Relaxed structures from a DFT study of an O vacancy near the interface of orthorhombic Hf0.5Zr0.5O2(100) on amorphous SiO2

They can include metastable forms and reference structures, such as a clean host or a free molecule. Learned potentials proposed many of the starting structures, and made any amorphous part.

A periodic cell (Hf25O173Si37Zr25), relaxed in r2SCAN:
260
Lattice="11.3069 0 0 0.0483 11.343 0 0 0 25.8547" pbc="T T T"
O 9.672 8 -0.002
O 11.173 10.291 0.038
O 6.703 1.087 0.156
O 2.861 6.02 0.156
O 4.936 7.65 0.219
O 7.25 8.853 0.249
O 9.285 1.904 0.281
O 0.33 6.786 0.311
O 4.768 4.065 0.447
O 2.443 10.925 0.372
Zr 9.098 4.132 0.943
Hf 1.08 4.972 0.93
Zr 2.459 1.849 1.006
Hf 3.544 9.308 1.05
Zr 11.283 8.617 1.183
Zr 4.625 5.836 1.287
Zr 6.797 10.709 1.253
Hf 10.449 0.631 1.435
Hf 5.887 2.78 1.381
Hf 8.217 7.405 1.391
O 8.759 10.774 1.736
O 10.905 3.699 1.825
O 6.585 6.18 1.832
O 1.85 8.455 1.871
O 7.694 3.326 2.437
O 2.028 3.409 2.43
O 5.308 10.09 2.403
O 0.92 1.105 2.47
O 8.89 5.623 2.573
O 9.901 7.939 2.55
O 6.4 1.082 2.733
O 3.201 5.588 2.661
O 4.147 7.925 2.651
O 11.012 10.25 2.678
O 0.694 6.13 2.928
O 5.293 4.024 3.014
O 7.472 8.664 2.96
O 2.984 10.763 2.995
O 9.772 1.629 3.112
Zr 4.561 0.528 3.611
Zr 0.245 2.865 3.619
Zr 7.059 5.127 3.646
Zr 2.411 7.334 3.616
Zr 9.246 9.708 3.715
Hf 7.924 1.831 4.016
Hf 3.428 4.075 4.01
Hf 10.3 6.314 4.008
Hf 5.637 8.6 3.958
Hf 1.233 10.9 3.98
O 3.468 1.994 4.438
O 10.318 4.253 4.511
O 5.808 6.537 4.455
O 1.23 8.809 4.485
O 8.052 11.113 4.494
O 0.489 1.296 5.038
O 9.563 8.104 5.049
O 5.05 10.339 5.029
O 7.28 3.574 5.065
O 2.743 5.821 5.12
O 1.668 3.565 5.23
O 8.462 5.843 5.214
O 6.171 1.312 5.338
O 3.927 8.089 5.255
O 10.694 10.399 5.265
O 4.668 4.255 5.715
O 0.178 6.535 5.711
O 6.957 8.821 5.664
O 2.463 11.092 5.705
O 9.146 2.025 5.751
Zr 2.292 1.814 6.293
Zr 9.097 4.097 6.3
Zr 4.563 6.354 6.279
Zr 0.064 8.647 6.267
Zr 6.836 10.903 6.283
Hf 10.352 0.65 6.612
Hf 8.115 7.439 6.587
Hf 3.643 9.691 6.608
Hf 5.852 2.892 6.668
Hf 1.358 5.147 6.655
O 6.423 6.239 7.1
O 1.918 8.568 7.12
O 4.127 1.748 7.179
O 10.942 3.983 7.159
O 8.668 10.844 7.159
O 0.817 1.143 7.605
O 9.884 7.97 7.639
O 7.618 3.448 7.728
O 3.139 5.669 7.698
O 5.395 10.249 7.662
O 8.775 5.705 7.842
O 11.027 10.235 7.826
O 1.985 3.407 7.942
O 4.272 7.995 7.86
O 6.518 1.176 7.986
O 0.744 6.279 8.342
O 7.504 8.576 8.323
O 9.755 1.766 8.423
O 5.229 3.967 8.427
O 3.053 10.831 8.371
Zr 6.934 5.241 8.917
Zr 2.498 7.452 8.881
Zr 9.205 9.76 8.887
Zr 4.736 0.658 8.969
Zr 0.167 2.906 8.959
Hf 1.207 10.849 9.147
Hf 10.203 6.447 9.181
Hf 5.692 8.727 9.291
Hf 7.921 1.951 9.358
Hf 3.414 4.063 9.355
O 1.199 8.79 9.645
O 5.685 6.63 9.682
O 10.297 4.38 9.82
O 3.516 1.989 9.988
O 8.268 11.297 9.965
O 0.617 1.235 10.121
O 9.599 8.182 10.234
O 2.718 5.849 10.265
O 5.143 10.484 10.265
O 7.291 3.729 10.424
O 8.403 6.006 10.404
O 10.703 10.407 10.366
O 3.884 8.229 10.546
O 6.178 1.481 10.644
O 1.591 3.57 10.637
O 7.016 8.975 10.94
O 11.304 6.574 11.02
O 9.16 2.233 11.148
O 4.649 4.319 11.06
O 2.251 10.86 11.127
Zr 2.173 1.577 11.526
Zr 9.037 4.31 11.503
Zr 4.449 6.429 11.458
Zr 0.136 8.696 11.451
Hf 10.001 0.443 11.676
Zr 6.741 10.987 11.691
Hf 8.238 7.591 11.839
Hf 1.226 5.296 11.863
Hf 5.901 3.073 12.126
O 6.385 6.412 12.16
O 1.833 8.254 12.291
Hf 3.358 9.537 12.311
O 10.862 4.021 12.524
O 0.267 1.51 12.627
O 8.471 11.137 12.596
O 3.002 5.837 12.849
O 9.89 8.221 12.889
O 3.475 1.016 12.973
O 8.78 5.845 13.002
O 10.985 10.364 12.954
O 5.17 10.414 13.104
O 6.088 1.296 13.158
O 7.449 3.844 13.243
O 4.615 7.78 13.189
O 1.893 3.304 13.28
Si 0.278 2.904 13.425
O 7.291 8.332 13.53
O 4.533 3.45 13.596
Si 6.109 7.28 13.574
Si 4.794 0.529 13.798
O 0.79 5.884 13.788
Si 10.34 9.315 14.026
Si 7.814 5.19 14.157
O 2.703 9.894 14.174
Si 2.27 6.151 14.338
Si 3.159 3.535 14.4
O 6.493 6.066 14.625
O 0.308 8.747 14.826
O 11.041 2.717 14.885
O 9.209 9.634 15.137
O 2.88 4.912 15.192
O 2.538 7.472 15.203
Si 1.879 8.958 15.184
O 4.751 0.685 15.425
O 2.854 2.372 15.49
O 8.698 5.003 15.493
O 0.369 0.311 15.979
Si 11.072 1.785 16.205
Si 4.092 1.844 16.384
O 9.527 7.374 16.452
O 9.52 1.591 16.609
O 5.054 3.159 16.555
Si 9.224 8.965 16.63
Si 9.416 5.786 16.73
O 1.796 9.573 16.703
O 10.813 5.028 17.058
Si 0.559 10.515 17.153
O 0.557 2.646 17.321
O 7.499 3.079 17.338
O 7.798 9.163 17.427
O 10.461 9.704 17.399
Si 6.037 3.58 17.77
O 3.66 1.409 17.892
Si 8.709 2.179 17.873
Si 11.096 3.826 18.125
O 8.633 5.581 18.113
O 6.092 5.157 18.166
O 0.819 0.009 18.509
O 8.099 0.942 18.698
O 9.747 3.11 18.714
Si 7.092 8.923 18.897
Si 7.338 5.816 19.012
O 5.563 2.736 19.065
O 5.478 9.071 19.183
O 0.687 4.342 19.337
O 7.319 7.388 19.3
Si 4.248 1.844 19.36
O 1.329 6.905 19.701
O 7.816 9.953 19.911
Si 8.465 0.06 19.996
Si 0.336 10.958 19.985
O 4.695 0.518 20.145
O 0.581 9.379 20.065
O 10.089 11.251 20.124
O 3.301 2.652 20.419
O 7.481 5.069 20.431
Si 1.176 5.441 20.383
O 3.107 8.755 20.434
Si 1.575 8.246 20.581
Si 4.716 8.8 20.613
O 2.622 5.08 20.976
O 1.02 0.445 21.146
O 5.085 4.371 21.2
O 7.981 0.871 21.281
O 5.206 7.437 21.345
Si 3.583 3.897 21.457
Si 4.702 0.151 21.728
Si 6.588 4.618 21.698
O 0.168 5.548 21.651
O 5.119 9.933 21.706
O 1.081 7.956 22.103
O 7.229 3.258 22.26
O 3.28 0.37 22.406
Si 7.238 1.664 22.437
Si 1.713 0.643 22.578
O 5.741 1.073 22.552
O 6.501 5.762 22.845
Si 0.45 6.636 22.827
Si 5.467 7.013 22.892
O 3.433 3.652 23.061
O 1.454 2.123 23.18
O 4.085 6.675 23.645
O 10.397 6.79 23.678
O 6.175 8.211 23.745
O 1.214 10.928 23.687
O 8.082 1.405 23.797
O 1.608 6.206 23.853
Si 2.557 2.845 24.169
Si 2.819 6.95 24.656
O 3.358 1.742 25.034
O 2.655 8.481 25.147
Si 5.872 8.675 25.245
Si 7.902 1.926 25.29
Si 10.183 6.454 25.265
Si 1.13 11.121 25.275
O 1.887 3.589 25.495
O 10.676 4.801 25.511
O 7.404 3.427 25.644
O 5.196 10.104 25.613
O 0.603 1.246 25.806
O 8.633 5.908 25.805

A periodic cell (Hf25O173Si37Zr25, charge +2), relaxed in HSE06:
260
Lattice="11.3069 0 0 0.0483 11.343 0 0 0 25.8547" pbc="T T T"
O 2.958 5.926 0.015
O 9.748 7.913 0.095
O 6.775 1.054 0.206
O 9.352 1.9 0.225
O 5.116 4.419 0.2
O 4.989 7.65 0.168
O 7.295 8.909 0.178
O 11.191 10.131 0.21
O 2.491 10.867 0.201
O 0.428 6.725 0.319
Hf 1.23 4.886 0.785
Hf 3.541 9.156 0.816
Zr 9.158 4.131 0.949
Hf 5.89 2.9 1.056
Zr 2.214 1.528 1.2
Zr 4.558 5.881 1.342
Hf 8.141 7.399 1.32
Zr 6.64 10.643 1.328
Hf 10.28 0.507 1.415
Zr 11.269 8.402 1.438
O 8.585 10.873 1.811
O 11.001 3.94 1.904
O 6.521 6.292 1.884
O 1.895 8.823 1.956
O 7.516 3.388 2.309
O 5.019 10.146 2.426
O 0.58 1.095 2.481
O 2.062 3.144 2.499
O 2.757 5.557 2.457
O 5.97 1.26 2.633
O 8.825 5.601 2.567
O 4.099 7.794 2.57
O 9.602 7.996 2.606
O 2.836 0.291 2.771
O 5.072 4.213 2.796
O 7.271 8.882 2.801
O 10.848 10.2 2.766
O 0.494 6.816 2.946
O 9.611 1.811 3.007
Zr 0.1 2.895 3.637
Zr 6.969 5.166 3.595
Zr 2.344 7.446 3.626
Zr 9.077 9.736 3.758
Zr 4.507 0.558 3.885
Hf 7.788 1.891 3.942
Hf 5.563 8.607 3.919
Hf 3.317 4.162 3.969
Hf 10.158 6.407 4.047
Hf 1.128 10.976 3.978
O 5.774 6.594 4.435
O 7.922 11.219 4.432
O 10.315 4.365 4.518
O 3.605 2.203 4.561
O 1.325 8.998 4.556
O 0.472 1.333 5.021
O 7.197 3.602 4.97
O 2.694 5.897 5.024
O 5.043 10.338 5.049
O 9.523 8.168 5.078
O 1.594 3.624 5.2
O 8.371 5.883 5.2
O 3.884 8.143 5.223
O 10.656 10.47 5.262
O 6.104 1.331 5.351
O 6.997 8.894 5.545
O 2.622 11.246 5.498
O 9.111 2.098 5.642
O 4.65 4.385 5.651
O 0.15 6.641 5.681
Zr 2.263 1.914 6.284
Zr 9.034 4.133 6.285
Zr 4.517 6.405 6.265
Zr 11.319 8.721 6.284
Zr 6.81 10.933 6.312
Hf 10.29 0.73 6.614
Hf 5.755 2.966 6.644
Hf 1.28 5.22 6.635
Hf 8.055 7.494 6.606
Hf 3.577 9.738 6.619
O 10.87 4.061 7.14
O 6.36 6.343 7.096
O 1.856 8.679 7.132
O 8.635 10.916 7.126
O 4.065 1.854 7.21
O 0.788 1.196 7.552
O 3.064 5.756 7.621
O 9.843 8.026 7.634
O 5.341 10.303 7.631
O 7.545 3.506 7.653
O 8.713 5.757 7.822
O 4.206 8.061 7.845
O 10.967 10.305 7.817
O 1.924 3.481 7.914
O 6.46 1.229 7.965
O 0.701 6.347 8.309
O 7.454 8.686 8.258
O 3.002 10.925 8.298
O 9.713 1.853 8.36
O 5.178 4.06 8.377
Zr 0.137 2.954 8.946
Zr 6.891 5.282 8.906
Zr 2.454 7.487 8.88
Zr 9.175 9.803 8.889
Zr 4.702 0.706 8.962
Hf 1.174 10.886 9.142
Hf 10.162 6.481 9.178
Hf 7.879 1.984 9.343
Hf 5.651 8.766 9.292
Hf 3.377 4.082 9.365
O 1.173 8.838 9.631
O 5.675 6.682 9.665
O 10.288 4.421 9.809
O 8.201 0 9.924
O 3.498 2.031 9.988
O 0.598 1.287 10.075
O 2.703 5.884 10.225
O 9.561 8.226 10.21
O 5.114 10.532 10.227
O 7.278 3.766 10.37
O 8.382 6.031 10.385
O 10.674 10.447 10.355
O 3.86 8.257 10.527
O 6.157 1.515 10.62
O 1.574 3.603 10.618
O 6.994 9.021 10.901
O 4.639 4.363 11.027
O 11.287 6.619 10.988
O 9.136 2.267 11.104
O 2.229 10.907 11.094
Zr 4.425 6.464 11.442
Zr 0.098 8.729 11.436
Zr 2.143 1.599 11.521
Zr 9.011 4.332 11.485
Hf 9.962 0.474 11.674
Zr 6.694 11.021 11.678
Hf 8.206 7.621 11.831
Hf 1.189 5.328 11.857
Hf 5.872 3.103 12.124
O 6.354 6.441 12.135
O 1.788 8.302 12.261
Hf 3.315 9.565 12.327
O 10.838 4.037 12.518
O 0.246 1.543 12.585
O 8.415 11.185 12.56
O 2.973 5.874 12.811
O 9.88 8.236 12.865
O 10.937 10.384 12.936
O 3.429 1.02 12.963
O 8.759 5.865 12.966
O 6.035 1.319 13.13
O 5.142 10.444 13.069
O 7.44 3.873 13.198
O 4.594 7.798 13.164
O 1.884 3.309 13.273
Si 0.269 2.921 13.417
O 7.26 8.357 13.496
O 4.508 3.468 13.568
Si 6.087 7.297 13.558
Si 4.753 0.546 13.793
O 0.782 5.896 13.772
Si 10.342 9.314 14.019
Si 7.813 5.209 14.138
O 2.696 9.903 14.185
Si 2.261 6.17 14.32
Si 3.15 3.543 14.402
O 6.495 6.086 14.597
O 0.32 8.767 14.804
O 11.079 2.685 14.879
O 9.222 9.595 15.14
O 2.881 4.933 15.161
O 2.532 7.484 15.187
Si 1.877 8.971 15.208
O 4.717 0.674 15.417
O 2.889 2.404 15.517
O 8.712 4.995 15.454
O 0.406 0.301 16.047
Si 11.124 1.786 16.221
Si 4.096 1.821 16.423
O 9.592 7.323 16.451
O 9.574 1.631 16.617
O 5.122 3.071 16.627
Si 9.279 8.91 16.624
Si 9.449 5.737 16.713
O 1.799 9.564 16.73
O 10.848 4.993 17.05
Si 0.57 10.505 17.219
O 0.632 2.648 17.313
O 7.848 9.076 17.394
O 10.487 9.665 17.414
O 7.539 2.939 17.512
O 3.639 1.381 17.929
Si 6.072 3.453 17.878
Si 8.831 2.119 17.957
Si 11.178 3.818 18.132
O 8.644 5.477 18.067
O 6.118 5.033 18.252
O 0.831 11.328 18.599
O 8.405 0.808 18.771
O 9.858 3.089 18.762
Si 7.218 8.815 18.874
Si 7.395 5.712 19.025
O 5.605 8.967 19.128
O 5.562 2.594 19.154
O 0.801 4.34 19.32
O 7.428 7.284 19.296
Si 4.233 1.721 19.425
O 1.62 6.802 19.806
O 7.995 9.807 19.883
O 0.823 9.326 20.102
Si 0.472 10.889 20.119
Si 8.679 11.248 20.077
O 4.587 0.339 20.161
O 7.547 4.969 20.45
O 10.227 11.09 20.433
Si 1.268 5.357 20.451
O 3.305 8.694 20.537
O 3.38 2.503 20.59
Si 1.78 8.176 20.647
Si 4.918 8.686 20.58
O 1.22 0.386 21.265
O 7.958 0.699 21.29
O 5.116 4.332 21.251
O 2.557 4.83 21.254
O 5.385 7.307 21.291
Si 3.674 3.75 21.613
O 0.134 5.581 21.599
O 5.469 9.806 21.62
Si 6.647 4.519 21.704
Si 4.838 11.271 21.716
O 7.248 3.129 22.245
O 1.21 7.904 22.153
Si 7.234 1.537 22.414
O 5.71 0.991 22.523
O 3.46 11.101 22.521
Si 1.927 0.317 22.713
Si 0.47 6.606 22.806
Si 5.577 6.909 22.843
O 6.595 5.652 22.871
O 3.714 3.479 23.247
O 4.138 6.624 23.518
O 2.08 1.658 23.608
O 10.454 6.801 23.707
O 6.24 8.129 23.711
O 1.087 10.709 23.704
O 8.069 1.271 23.787
O 1.619 6.064 23.81
Si 3.011 2.683 24.47
Si 2.872 6.821 24.505
O 2.678 8.341 25.043
Si 5.935 8.661 25.172
Si 7.959 1.845 25.257
Si 10.254 6.414 25.279
Si 1.048 10.942 25.285
O 1.963 3.398 25.527
O 10.707 4.757 25.478
O 7.47 3.365 25.558
O 5.219 10.076 25.578
O 3.904 1.988 25.729
O 8.671 5.862 25.82
O 0.576 1.093 25.851

A periodic cell (Hf25O173Si37Zr25, charge +1, net moment 1 μB), relaxed in HSE06:
260
Lattice="11.3069 0 0 0.0483 11.343 0 0 0 25.8547" pbc="T T T"
O 0.661 1.09 0.014
O 2.971 5.976 0.042
O 9.762 7.923 0.108
O 6.755 1.064 0.248
O 5.058 7.599 0.161
O 7.341 8.886 0.176
O 11.237 10.126 0.207
O 9.35 1.896 0.262
O 0.444 6.738 0.286
O 2.518 10.783 0.305
O 4.949 4.189 0.36
Hf 1.222 4.895 0.797
Hf 3.605 9.114 0.833
Zr 9.159 4.158 0.959
Zr 2.416 1.472 1.264
Hf 5.952 2.845 1.3
Zr 4.602 5.828 1.328
Zr 6.729 10.624 1.322
Hf 10.376 0.524 1.411
Hf 8.175 7.397 1.357
Zr 11.311 8.403 1.422
O 8.679 10.828 1.803
O 10.989 3.921 1.907
O 6.561 6.231 1.878
O 1.945 8.7 1.929
O 7.616 3.394 2.414
O 5.102 10.168 2.408
O 0.675 1.101 2.495
O 2.076 3.186 2.488
O 2.879 5.555 2.495
O 8.861 5.629 2.585
O 4.172 7.809 2.585
O 9.678 7.994 2.617
O 6.281 1.17 2.752
O 7.324 8.859 2.829
O 10.935 10.203 2.765
O 2.849 0.133 2.888
O 5.186 4.194 2.925
O 0.552 6.723 2.939
O 9.693 1.752 3.052
Zr 0.167 2.888 3.619
Zr 7.019 5.173 3.647
Zr 2.394 7.422 3.616
Zr 9.164 9.75 3.748
Zr 4.609 0.6 3.797
Hf 5.593 8.627 3.936
Hf 7.896 1.878 4.012
Hf 3.365 4.138 3.984
Hf 1.175 10.976 4.007
Hf 10.211 6.394 4.053
O 10.345 4.348 4.535
O 5.821 6.609 4.465
O 1.342 8.961 4.548
O 8.023 11.194 4.509
O 3.626 2.16 4.569
O 0.489 1.339 5.046
O 7.253 3.607 5.034
O 2.734 5.881 5.045
O 5.045 10.37 5.03
O 9.547 8.164 5.084
O 1.641 3.612 5.215
O 8.419 5.886 5.226
O 3.916 8.142 5.235
O 10.683 10.452 5.284
O 6.157 1.331 5.383
O 6.987 8.89 5.594
O 2.558 11.214 5.619
O 9.16 2.098 5.716
O 4.68 4.369 5.691
O 0.182 6.628 5.702
Zr 2.292 1.892 6.298
Zr 9.074 4.139 6.306
Zr 4.549 6.401 6.272
Zr 0.049 8.706 6.283
Zr 6.841 10.928 6.321
Hf 10.335 0.711 6.634
Hf 1.321 5.205 6.643
Hf 8.084 7.494 6.611
Hf 3.604 9.738 6.62
Hf 5.801 2.957 6.665
O 6.392 6.329 7.115
O 1.889 8.658 7.144
O 4.097 1.843 7.231
O 10.911 4.057 7.167
O 8.659 10.915 7.173
O 0.815 1.194 7.586
O 3.098 5.744 7.643
O 9.87 8.022 7.644
O 5.366 10.297 7.639
O 7.585 3.499 7.696
O 8.743 5.755 7.838
O 11.004 10.289 7.831
O 1.956 3.471 7.932
O 4.237 8.049 7.857
O 6.49 1.22 7.993
O 0.73 6.336 8.326
O 7.484 8.672 8.286
O 3.037 10.901 8.341
O 9.748 1.837 8.402
O 5.212 4.049 8.406
Zr 6.917 5.279 8.917
Zr 2.479 7.482 8.883
Zr 9.206 9.796 8.897
Zr 4.723 0.699 8.972
Zr 0.163 2.946 8.958
Hf 10.19 6.474 9.183
Hf 1.202 10.877 9.154
Hf 5.674 8.76 9.293
Hf 7.906 1.982 9.356
Hf 3.403 4.079 9.366
O 1.194 8.825 9.646
O 5.692 6.676 9.681
O 10.303 4.413 9.824
O 3.521 2.026 10.008
O 8.288 11.338 9.965
O 0.624 1.276 10.094
O 2.721 5.876 10.239
O 9.583 8.214 10.222
O 5.144 10.523 10.237
O 7.291 3.761 10.393
O 8.399 6.026 10.395
O 10.698 10.436 10.365
O 3.877 8.252 10.539
O 6.18 1.507 10.635
O 1.591 3.596 10.63
O 7.012 9.014 10.919
O 4.654 4.36 11.043
O 11.303 6.609 11.002
O 9.146 2.264 11.133
O 2.245 10.896 11.109
Zr 4.44 6.457 11.448
Zr 0.114 8.719 11.444
Zr 2.154 1.595 11.527
Zr 9.025 4.328 11.494
Hf 9.962 0.462 11.675
Zr 6.718 11.014 11.684
Hf 8.218 7.612 11.834
Hf 1.206 5.317 11.86
Hf 5.885 3.093 12.122
O 6.369 6.431 12.147
O 1.804 8.287 12.272
Hf 3.33 9.555 12.32
O 10.848 4.034 12.521
O 0.251 1.53 12.593
O 8.43 11.175 12.59
O 2.988 5.859 12.824
O 9.886 8.226 12.87
O 10.945 10.374 12.941
O 3.44 1.01 12.967
O 8.766 5.856 12.979
O 6.05 1.31 13.137
O 5.154 10.431 13.07
O 7.442 3.864 13.213
O 4.605 7.787 13.175
O 1.877 3.3 13.283
Si 0.261 2.909 13.419
O 7.273 8.345 13.51
O 4.508 3.45 13.569
Si 6.098 7.289 13.565
Si 4.766 0.534 13.785
O 0.792 5.885 13.778
Si 10.336 9.31 14.019
Si 7.813 5.202 14.142
O 2.702 9.891 14.181
Si 2.27 6.155 14.326
Si 3.15 3.53 14.399
O 6.495 6.078 14.608
O 0.313 8.755 14.805
O 11.022 2.679 14.868
O 9.206 9.597 15.132
O 2.885 4.916 15.17
O 2.532 7.472 15.192
Si 1.875 8.958 15.192
O 4.726 0.66 15.409
O 2.868 2.377 15.497
O 8.706 4.993 15.463
O 0.374 0.294 15.994
Si 11.075 1.768 16.203
Si 4.087 1.808 16.392
O 9.552 7.337 16.452
O 9.533 1.574 16.625
O 5.084 3.085 16.578
Si 9.241 8.924 16.621
Si 9.427 5.75 16.717
O 1.789 9.563 16.709
O 10.823 5.003 17.062
Si 0.551 10.501 17.169
O 0.577 2.638 17.294
O 7.51 2.975 17.427
O 7.814 9.108 17.405
O 10.463 9.675 17.39
Si 6.043 3.483 17.816
O 3.644 1.357 17.892
Si 8.762 2.122 17.928
Si 11.128 3.804 18.124
O 8.619 5.509 18.072
O 6.084 5.064 18.186
O 0.821 11.34 18.533
O 9.795 3.083 18.733
O 8.252 0.862 18.777
Si 7.136 8.849 18.874
Si 7.343 5.738 18.993
O 5.548 2.629 19.096
O 5.527 9.014 19.148
O 0.736 4.298 19.332
O 7.343 7.31 19.267
Si 4.224 1.748 19.377
O 1.501 6.792 19.732
O 7.877 9.852 19.898
O 0.714 9.278 19.951
Si 0.398 10.845 20.015
Si 8.597 11.281 20.058
O 4.611 0.402 20.158
O 10.156 11.072 20.281
O 7.49 4.977 20.403
Si 1.219 5.353 20.421
O 3.313 2.552 20.464
O 3.201 8.683 20.481
Si 1.673 8.166 20.565
Si 4.81 8.727 20.59
O 2.579 4.906 21.138
O 1.124 0.272 21.196
O 8.019 0.723 21.342
O 5.094 4.289 21.253
O 5.326 7.359 21.29
Si 3.613 3.758 21.536
O 0.134 5.555 21.614
Si 4.727 0.031 21.733
Si 6.623 4.518 21.679
O 5.255 9.847 21.677
O 1.096 7.939 22.071
O 7.273 3.155 22.225
Si 7.253 1.568 22.439
O 3.343 0.101 22.526
O 5.742 1.011 22.519
Si 1.778 0.421 22.651
O 6.595 5.677 22.817
Si 0.455 6.626 22.791
Si 5.574 6.931 22.828
O 3.537 3.427 23.129
O 1.593 1.877 23.313
O 4.171 6.594 23.538
O 10.443 6.802 23.702
O 6.264 8.139 23.691
O 1.173 10.734 23.737
O 8.051 1.329 23.834
O 1.647 6.149 23.766
Si 2.642 2.695 24.277
Si 2.9 6.84 24.513
O 2.758 8.371 25.013
Si 5.98 8.637 25.172
Si 7.94 1.877 25.315
Si 10.245 6.431 25.281
Si 1.123 10.944 25.321
O 3.439 1.783 25.362
O 1.816 3.602 25.35
O 10.677 4.785 25.501
O 5.267 10.046 25.583
O 7.461 3.388 25.66
O 8.652 5.892 25.819
